Relaxed structures from a DFT study of Nb on Ru's site at the top of the slip by 1/3[1-100] on (0001) in Ru (P63/mmc)

They can include metastable forms and reference structures, such as a clean host or a free molecule. Learned potentials proposed many of the starting structures, and made any amorphous part.

A guest at one site (NbRu119), relaxed in r2SCAN with the slip held:
120
Lattice="8.1128 -4.6839 0 0 9.3679 0 0 0.8743 21.4274" pbc="T T T"
Ru 5.409 -1.562 0.985
Ru 1.352 0.779 0.991
Ru 4.056 0.779 0.991
Ru 6.763 0.781 0.987
Ru 0 3.122 0.995
Ru 2.704 3.123 0.985
Ru 5.408 3.122 0.995
Ru 1.351 5.466 0.987
Ru 4.058 5.466 0.987
Ru 6.759 5.465 0.987
Ru -0.001 7.806 0.985
Ru 2.704 7.808 0.993
Ru 8.109 -3.118 3.119
Ru 4.052 -0.785 3.128
Ru 6.762 -0.783 3.137
Ru 2.704 1.562 3.147
Ru 5.412 1.566 3.119
Ru 8.112 1.562 3.132
Ru 1.343 3.903 3.12
Ru 4.066 3.903 3.12
Ru 6.759 3.901 3.137
Ru 2.704 6.247 3.134
Ru 5.41 6.246 3.132
Ru 1.356 8.583 3.128
Ru 5.411 -1.564 5.247
Ru 6.76 0.778 5.246
Ru 2.704 3.139 5.225
Ru 8.111 3.12 5.247
Ru 1.348 5.466 5.244
Ru 4.061 5.466 5.244
Ru 6.761 5.462 5.246
Ru 1.352 0.779 5.251
Ru 4.057 0.779 5.251
Ru 0.011 3.117 5.263
Ru 5.398 3.117 5.263
Ru 2.704 7.811 5.257
Ru 2.704 6.237 7.344
Ru 8.066 -3.12 7.352
Ru 4.057 -0.805 7.365
Ru 6.765 -0.778 7.355
Ru 5.455 1.564 7.352
Ru 8.105 1.562 7.359
Ru 1.32 3.93 7.356
Ru 4.088 3.93 7.356
Ru 6.756 3.906 7.355
Ru 5.417 6.246 7.359
Ru 1.351 8.563 7.365
Nb 2.704 1.554 7.466
Ru 2.704 3.975 9.639
Ru 6.778 -3.024 9.676
Ru 2.704 -0.679 9.676
Ru 5.407 -0.686 9.666
Ru 8.107 -0.686 9.669
Ru 1.294 1.651 9.72
Ru 4.115 1.651 9.72
Ru 6.743 1.66 9.676
Ru 5.414 3.998 9.669
Ru 1.378 6.343 9.658
Ru 4.03 6.343 9.658
Ru 0.002 8.682 9.666
Ru 5.403 -2.249 11.77
Ru 8.106 -2.238 11.792
Ru 1.352 0.084 11.787
Ru 4.057 0.084 11.787
Ru 6.759 0.094 11.777
Ru 2.704 2.437 11.774
Ru 5.416 2.446 11.792
Ru 1.356 4.777 11.764
Ru 4.052 4.777 11.764
Ru 6.762 4.778 11.777
Ru 0.006 7.119 11.77
Ru 2.704 7.117 11.777
Ru 6.756 -3.029 13.891
Ru 2.704 -0.688 13.899
Ru 5.409 -0.689 13.892
Ru 1.353 1.655 13.897
Ru 4.055 1.655 13.897
Ru 6.765 1.655 13.891
Ru 0.002 4.001 13.894
Ru 2.704 3.998 13.888
Ru 5.407 4.001 13.894
Ru 1.351 6.336 13.889
Ru 4.057 6.336 13.889
Ru 0 8.679 13.892
Ru 5.409 -2.249 16.038
Ru 1.351 0.093 16.036
Ru 4.057 0.093 16.036
Ru 6.761 0.093 16.036
Ru -0.001 2.438 16.032
Ru 2.704 2.436 16.035
Ru 5.409 2.438 16.032
Ru 1.351 4.777 16.035
Ru 4.057 4.777 16.035
Ru 6.761 4.777 16.036
Ru 0 7.119 16.038
Ru 2.704 7.12 16.035
Ru 6.761 -3.029 18.166
Ru 2.704 -0.686 18.166
Ru 5.408 -0.687 18.167
Ru 1.354 1.656 18.165
Ru 4.055 1.656 18.165
Ru 6.76 1.655 18.166
Ru 0.001 3.997 18.167
Ru 2.704 3.997 18.161
Ru 5.408 3.997 18.167
Ru 1.352 6.338 18.166
Ru 4.057 6.338 18.166
Ru 0 8.681 18.167
Ru 5.409 -2.248 20.286
Ru 1.354 0.093 20.285
Ru 4.055 0.093 20.285
Ru 6.762 0.093 20.286
Ru 0.001 2.437 20.284
Ru 2.704 2.437 20.299
Ru 5.407 2.437 20.284
Ru 1.351 4.776 20.285
Ru 4.057 4.776 20.285
Ru 6.759 4.777 20.286
Ru 0 7.12 20.286
Ru 2.704 7.121 20.283

A guest at one site (NbRu119), relaxed in r2SCAN with the slip held:
120
Lattice="8.1128 -4.6839 0 0 9.3679 0 0 0.8743 21.4274" pbc="T T T"
Ru 5.407 -1.56 0.988
Ru 1.352 0.779 1.006
Ru 4.063 0.773 0.98
Ru 6.76 0.78 0.988
Ru 0.003 3.133 0.978
Ru 2.701 3.133 0.978
Ru 5.41 3.124 0.988
Ru 8.103 3.122 0.979
Ru 1.352 5.463 0.989
Ru 4.057 5.464 0.988
Ru 6.755 5.457 0.98
Ru 2.715 7.805 0.979
Ru 8.099 -3.116 3.109
Ru 4.051 -0.776 3.14
Ru 6.758 -0.781 3.132
Ru 2.718 1.568 3.109
Ru 5.407 1.563 3.134
Ru 8.112 1.56 3.131
Ru 1.352 3.897 3.136
Ru 4.059 3.903 3.132
Ru 6.766 3.908 3.14
Ru 2.705 6.244 3.131
Ru 5.41 6.247 3.134
Ru 1.352 8.572 3.115
Ru 1.352 5.466 5.246
Ru 5.409 -1.56 5.254
Ru 8.107 -1.538 5.254
Nb 1.352 0.781 5.308
Ru 4.071 0.774 5.264
Ru 6.759 0.781 5.254
Ru 2.71 3.146 5.254
Ru 5.408 3.124 5.254
Ru 8.096 3.105 5.258
Ru 4.059 5.465 5.254
Ru 6.746 5.457 5.264
Ru 2.721 7.789 5.258
Ru 1.352 3.906 7.348
Ru 8.079 -3.097 7.414
Ru 4.042 -0.782 7.364
Ru 6.752 -0.77 7.357
Ru 2.738 1.587 7.414
Ru 5.404 1.567 7.366
Ru 4.065 3.914 7.357
Ru 6.775 3.902 7.364
Ru 0.009 6.231 7.356
Ru 2.695 6.231 7.356
Ru 5.413 6.251 7.366
Ru 1.352 8.531 7.411
Ru 6.747 -3.029 9.687
Ru 2.72 -0.676 9.687
Ru 5.403 -0.689 9.668
Ru 1.352 1.628 9.662
Ru 4.071 1.655 9.687
Ru 6.768 1.656 9.67
Ru 0.006 3.996 9.659
Ru 2.698 3.996 9.659
Ru 5.414 3.995 9.668
Ru 8.098 4.008 9.687
Ru 1.352 6.347 9.668
Ru 4.049 6.34 9.67
Ru 5.404 -2.248 11.776
Ru 1.352 0.094 11.78
Ru 4.059 0.095 11.781
Ru 6.764 0.091 11.768
Ru 0.003 2.437 11.774
Ru 2.702 2.437 11.774
Ru 5.413 2.436 11.776
Ru 8.111 2.435 11.774
Ru 1.352 4.777 11.767
Ru 4.053 4.775 11.768
Ru 6.758 4.779 11.781
Ru 2.706 7.119 11.774
Ru 6.761 -3.028 13.891
Ru 2.706 -0.688 13.893
Ru 5.41 -0.686 13.889
Ru 1.352 1.654 13.889
Ru 4.056 1.656 13.891
Ru 6.762 1.653 13.891
Ru 0.001 3.999 13.888
Ru 2.704 3.999 13.888
Ru 5.407 3.998 13.889
Ru 8.112 3.996 13.893
Ru 1.352 6.338 13.889
Ru 4.055 6.337 13.891
Ru 5.408 -2.248 16.033
Ru 1.352 0.094 16.034
Ru 4.056 0.094 16.033
Ru 6.761 0.093 16.033
Ru 0.001 2.435 16.031
Ru 2.703 2.435 16.031
Ru 5.409 2.436 16.033
Ru 8.112 2.435 16.033
Ru 1.352 4.778 16.032
Ru 4.056 4.777 16.033
Ru 6.761 4.778 16.033
Ru 2.705 7.119 16.033
Ru 6.763 -3.03 18.164
Ru 2.705 -0.686 18.163
Ru 5.408 -0.687 18.162
Ru 1.352 1.655 18.169
Ru 4.054 1.654 18.164
Ru 6.76 1.655 18.165
Ru 0.002 3.997 18.162
Ru 2.703 3.997 18.162
Ru 5.409 3.997 18.162
Ru 8.112 3.998 18.163
Ru 1.352 6.338 18.162
Ru 4.057 6.339 18.165
Ru 5.408 -2.248 20.282
Ru 1.352 0.095 20.288
Ru 4.055 0.094 20.286
Ru 6.76 0.095 20.28
Ru 0.001 2.436 20.288
Ru 2.703 2.436 20.288
Ru 5.409 2.436 20.282
Ru 1.352 4.776 20.285
Ru 4.057 4.779 20.28
Ru 6.762 4.778 20.286
Ru -0.001 7.118 20.281
Ru 2.705 7.118 20.281

A guest at one site (NbRu119), relaxed in r2SCAN with the slip held:
120
Lattice="8.1128 -4.6839 0 0 9.3679 0 0 0.8743 21.4274" pbc="T T T"
Ru 5.411 -1.56 0.986
Ru 1.334 0.77 0.966
Ru 4.074 0.77 0.966
Ru 6.76 0.778 0.985
Ru 0.004 3.12 0.995
Ru 2.704 3.143 0.966
Ru 5.404 3.12 0.995
Ru 8.111 3.124 0.986
Ru 1.354 5.467 0.987
Ru 4.055 5.467 0.987
Ru 6.761 5.462 0.985
Ru 2.704 7.81 0.992
Ru 8.086 -3.114 3.14
Ru 4.062 -0.808 3.139
Ru 6.76 -0.781 3.141
Nb 2.704 1.563 3.136
Ru 5.436 1.57 3.14
Ru 1.331 3.923 3.138
Ru 4.078 3.923 3.138
Ru 6.761 3.903 3.141
Ru 0 6.245 3.142
Ru 2.704 6.244 3.14
Ru 5.408 6.245 3.142
Ru 1.346 8.56 3.139
Ru 5.411 -1.56 5.265
Ru 1.339 0.77 5.288
Ru 4.07 0.77 5.288
Ru 6.76 0.777 5.268
Ru 0.005 3.122 5.26
Ru 2.704 3.139 5.281
Ru 5.404 3.122 5.26
Ru 8.111 3.124 5.265
Ru 1.354 5.468 5.265
Ru 4.054 5.468 5.265
Ru 6.761 5.461 5.268
Ru 2.704 7.81 5.258
Ru 2.704 1.569 7.349
Ru 8.096 -3.116 7.378
Ru 4.051 -0.795 7.384
Ru 6.762 -0.785 7.365
Ru 5.425 1.568 7.378
Ru 8.111 1.562 7.366
Ru 1.345 3.909 7.382
Ru 4.063 3.909 7.382
Ru 6.76 3.899 7.365
Ru 2.704 6.247 7.361
Ru 5.411 6.246 7.366
Ru 1.357 8.573 7.384
Ru 6.758 -3.029 9.671
Ru 2.704 -0.688 9.678
Ru 5.411 -0.685 9.673
Ru 1.353 1.652 9.667
Ru 4.055 1.652 9.667
Ru 6.763 1.655 9.671
Ru 0 3.999 9.672
Ru 2.704 3.993 9.668
Ru 5.408 3.999 9.672
Ru 8.111 3.999 9.673
Ru 1.352 6.341 9.668
Ru 4.057 6.341 9.668
Ru 5.408 -2.248 11.774
Ru 1.352 0.094 11.774
Ru 4.057 0.094 11.774
Ru 6.761 0.094 11.774
Ru 0.002 2.436 11.77
Ru 2.704 2.434 11.767
Ru 5.407 2.436 11.77
Ru 1.352 4.778 11.772
Ru 4.056 4.778 11.772
Ru 6.76 4.778 11.774
Ru 0.001 7.12 11.774
Ru 2.704 7.119 11.773
Ru 6.761 -3.029 13.887
Ru 2.704 -0.686 13.889
Ru 5.408 -0.687 13.888
Ru 1.354 1.656 13.887
Ru 4.054 1.656 13.887
Ru 6.76 1.655 13.887
Ru 0.001 3.996 13.888
Ru 2.704 3.995 13.887
Ru 5.407 3.996 13.888
Ru 1.351 6.339 13.888
Ru 4.057 6.339 13.888
Ru 0 8.681 13.888
Ru 5.409 -2.248 16.031
Ru 1.353 0.093 16.03
Ru 4.056 0.093 16.03
Ru 6.761 0.093 16.029
Ru 0.001 2.437 16.03
Ru 2.704 2.436 16.038
Ru 5.408 2.437 16.03
Ru 1.351 4.777 16.029
Ru 4.057 4.777 16.029
Ru 6.76 4.777 16.029
Ru 0 7.12 16.031
Ru 2.704 7.12 16.028
Ru 6.76 -3.029 18.158
Ru 2.704 -0.686 18.161
Ru 5.409 -0.688 18.159
Ru 1.352 1.655 18.163
Ru 4.056 1.655 18.163
Ru 6.762 1.655 18.158
Ru 0.002 3.996 18.162
Ru 2.704 3.998 18.163
Ru 5.407 3.996 18.162
Ru 1.351 6.34 18.159
Ru 4.057 6.34 18.159
Ru -0.001 8.68 18.159
Ru 5.409 -2.248 20.281
Ru 8.107 -2.241 20.276
Ru 1.356 0.085 20.275
Ru 4.052 0.085 20.275
Ru 6.762 0.093 20.283
Ru 2.704 2.436 20.298
Ru 5.414 2.443 20.276
Ru 1.342 4.779 20.275
Ru 4.066 4.779 20.275
Ru 6.759 4.777 20.283
Ru 0 7.12 20.281
Ru 2.704 7.12 20.281

A guest at one site (NbRu119), relaxed in r2SCAN with the slip held:
120
Lattice="8.1128 -4.6839 0 0 9.3679 0 0 0.8743 21.4274" pbc="T T T"
Ru 5.409 -1.562 0.994
Ru 8.108 -1.534 0.995
Nb 1.352 0.782 0.991
Ru 4.084 0.771 0.994
Ru 6.761 0.781 0.994
Ru 5.408 3.122 0.994
Ru 8.093 3.104 0.993
Ru 2.709 3.15 0.995
Ru 1.352 5.466 0.995
Ru 4.056 5.465 0.994
Ru 6.733 5.455 0.994
Ru 2.724 7.788 0.993
Ru 4.051 -0.777 3.14
Ru 6.759 -0.782 3.147
Ru 5.409 1.563 3.148
Ru 1.352 3.899 3.141
Ru 4.058 3.902 3.147
Ru 6.766 3.907 3.14
Ru 0 6.245 3.148
Ru 2.704 6.245 3.148
Ru 5.408 6.247 3.148
Ru 8.097 -3.115 3.169
Ru 2.72 1.569 3.169
Ru 1.352 8.568 3.171
Ru 5.408 -1.561 5.263
Ru 1.352 0.78 5.259
Ru 4.061 0.773 5.273
Ru 6.761 0.779 5.266
Ru 0.004 3.132 5.271
Ru 2.701 3.132 5.271
Ru 5.409 3.123 5.263
Ru 8.102 3.121 5.273
Ru 1.352 5.466 5.261
Ru 4.056 5.463 5.266
Ru 6.756 5.457 5.273
Ru 2.715 7.805 5.273
Ru 8.112 -3.118 7.368
Ru 4.053 -0.78 7.369
Ru 6.759 -0.781 7.369
Ru 2.705 1.566 7.368
Ru 5.41 1.561 7.371
Ru 8.112 1.559 7.37
Ru 1.352 3.904 7.364
Ru 4.058 3.903 7.369
Ru 6.764 3.904 7.369
Ru 2.705 6.243 7.37
Ru 5.407 6.244 7.371
Ru 1.352 8.581 7.366
Ru 6.76 -3.029 9.667
Ru 2.705 -0.685 9.669
Ru 5.41 -0.687 9.667
Ru 1.352 1.65 9.663
Ru 4.057 1.655 9.667
Ru 6.761 1.655 9.671
Ru 0 3.998 9.667
Ru 2.704 3.998 9.667
Ru 5.407 3.997 9.667
Ru 1.352 6.34 9.669
Ru 4.057 6.339 9.671
Ru 0 8.682 9.669
Ru 5.41 -2.248 11.769
Ru 1.352 0.094 11.771
Ru 4.056 0.094 11.77
Ru 6.762 0.093 11.769
Ru 0.002 2.435 11.768
Ru 2.702 2.435 11.768
Ru 5.408 2.436 11.769
Ru 1.352 4.777 11.769
Ru 4.055 4.777 11.769
Ru 6.761 4.778 11.77
Ru 0 7.12 11.77
Ru 2.705 7.12 11.77
Ru 6.762 -3.03 13.885
Ru 2.705 -0.686 13.885
Ru 5.408 -0.687 13.883
Ru 1.352 1.655 13.893
Ru 4.055 1.654 13.885
Ru 6.76 1.655 13.885
Ru 0.002 3.997 13.884
Ru 2.703 3.997 13.884
Ru 5.409 3.997 13.883
Ru 8.112 3.998 13.885
Ru 1.352 6.338 13.883
Ru 4.057 6.339 13.885
Ru 5.407 -2.248 16.026
Ru 1.352 0.092 16.03
Ru 4.056 0.094 16.029
Ru 6.76 0.095 16.025
Ru 0 2.436 16.029
Ru 2.704 2.436 16.029
Ru 5.41 2.436 16.026
Ru 8.112 2.435 16.026
Ru 1.352 4.777 16.028
Ru 4.057 4.779 16.025
Ru 6.761 4.778 16.029
Ru 2.705 7.119 16.026
Ru 6.755 -3.038 18.15
Ru 2.715 -0.688 18.151
Ru 5.408 -0.687 18.161
Ru 4.062 1.646 18.15
Ru 1.352 1.655 18.172
Ru 6.76 1.655 18.159
Ru 0.005 4.007 18.151
Ru 2.7 4.007 18.151
Ru 5.409 3.997 18.161
Ru 8.102 3.996 18.151
Ru 1.352 6.338 18.16
Ru 4.057 6.338 18.159
Ru 5.409 -2.246 20.281
Ru 8.097 -2.239 20.261
Ru 1.352 0.074 20.259
Ru 4.052 0.096 20.291
Ru 6.758 0.093 20.28
Ru 2.721 2.445 20.261
Ru 5.408 2.438 20.281
Ru 1.352 4.773 20.289
Ru 4.059 4.777 20.28
Ru 6.765 4.78 20.291
Ru 0.002 7.118 20.279
Ru 2.702 7.118 20.279

A guest at one site (NbRu119), relaxed in r2SCAN with the slip held:
120
Lattice="8.1128 -4.6839 0 0 9.3679 0 0 0.8743 21.4274" pbc="T T T"
Ru 5.408 -1.56 1
Ru 1.352 0.78 0.986
Ru 4.063 0.773 1.01
Ru 6.76 0.78 1.002
Ru 0.004 3.133 1.009
Ru 2.7 3.133 1.009
Ru 5.409 3.124 1
Ru 8.102 3.12 1.01
Ru 1.352 5.464 1
Ru 4.057 5.464 1.002
Ru 6.754 5.457 1.01
Ru 2.715 7.804 1.01
Ru 4.055 -0.78 3.145
Ru 6.76 -0.779 3.148
Ru 0.001 1.562 3.142
Ru 2.704 1.562 3.142
Ru 5.41 1.561 3.148
Ru 8.111 1.559 3.147
Ru 1.352 3.902 3.145
Ru 4.057 3.905 3.148
Ru 6.762 3.904 3.145
Ru 2.706 6.243 3.147
Ru 5.407 6.245 3.148
Ru 1.352 8.587 3.143
Ru 5.408 -1.561 5.262
Ru 1.352 0.781 5.256
Ru 4.054 0.78 5.262
Ru 6.76 0.781 5.261
Ru 0.001 3.123 5.262
Ru 2.704 3.123 5.262
Ru 5.409 3.123 5.262
Ru 1.352 5.464 5.261
Ru 4.057 5.465 5.261
Ru 6.763 5.464 5.262
Ru 0 7.806 5.261
Ru 2.705 7.806 5.261
Ru 4.056 -0.78 7.362
Ru 6.761 -0.78 7.363
Ru 0.002 1.561 7.366
Ru 2.702 1.561 7.366
Ru 5.408 1.561 7.362
Ru 1.352 3.905 7.361
Ru 4.056 3.904 7.363
Ru 6.761 3.904 7.362
Ru 0 6.244 7.361
Ru 2.705 6.244 7.361
Ru 5.41 6.245 7.362
Ru 1.352 8.587 7.363
Ru 6.76 -3.031 9.662
Ru 2.703 -0.685 9.66
Ru 5.409 -0.686 9.66
Ru 1.352 1.656 9.674
Ru 4.057 1.653 9.662
Ru 6.761 1.656 9.663
Ru 0.001 3.995 9.661
Ru 2.704 3.995 9.661
Ru 5.408 3.998 9.66
Ru 1.352 6.338 9.66
Ru 4.056 6.34 9.663
Ru 0.001 8.683 9.66
Ru 5.408 -2.247 11.762
Ru 1.352 0.094 11.768
Ru 4.056 0.094 11.764
Ru 6.76 0.094 11.761
Ru 0 2.435 11.768
Ru 2.704 2.435 11.768
Ru 5.409 2.437 11.762
Ru 1.352 4.778 11.764
Ru 4.057 4.778 11.761
Ru 6.761 4.778 11.764
Ru 0 7.118 11.762
Ru 2.704 7.118 11.762
Ru 6.755 -3.037 13.873
Ru 2.715 -0.687 13.873
Ru 5.408 -0.686 13.881
Ru 4.063 1.647 13.873
Ru 1.352 1.654 13.898
Ru 6.76 1.654 13.88
Ru 0.004 4.007 13.872
Ru 2.7 4.007 13.872
Ru 5.409 3.998 13.881
Ru 8.102 3.997 13.873
Ru 1.352 6.337 13.882
Ru 4.057 6.338 13.88
Ru 5.408 -2.246 16.025
Ru 8.096 -2.238 16.003
Ru 1.352 0.072 16.003
Ru 4.052 0.096 16.033
Ru 6.758 0.093 16.027
Ru 2.722 2.446 16.003
Ru 5.409 2.438 16.025
Ru 1.352 4.774 16.033
Ru 4.059 4.777 16.027
Ru 6.765 4.78 16.033
Ru 0.002 7.117 16.025
Ru 2.703 7.117 16.025
Ru 6.735 -3.037 18.166
Ru 2.724 -0.705 18.165
Ru 5.409 -0.688 18.167
Ru 8.108 -0.661 18.165
Ru 4.082 1.647 18.166
Nb 1.352 1.655 18.162
Ru 6.761 1.655 18.166
Ru 2.709 4.023 18.165
Ru 5.408 3.996 18.167
Ru 8.093 3.979 18.165
Ru 1.352 6.341 18.168
Ru 4.056 6.339 18.166
Ru 5.408 -2.246 20.296
Ru 8.096 -2.239 20.318
Ru 1.352 0.074 20.317
Ru 4.052 0.096 20.289
Ru 6.758 0.093 20.295
Ru 2.721 2.444 20.318
Ru 5.409 2.438 20.296
Ru 1.352 4.774 20.289
Ru 4.059 4.777 20.295
Ru 6.765 4.78 20.289
Ru 0.002 7.118 20.296
Ru 2.703 7.118 20.296
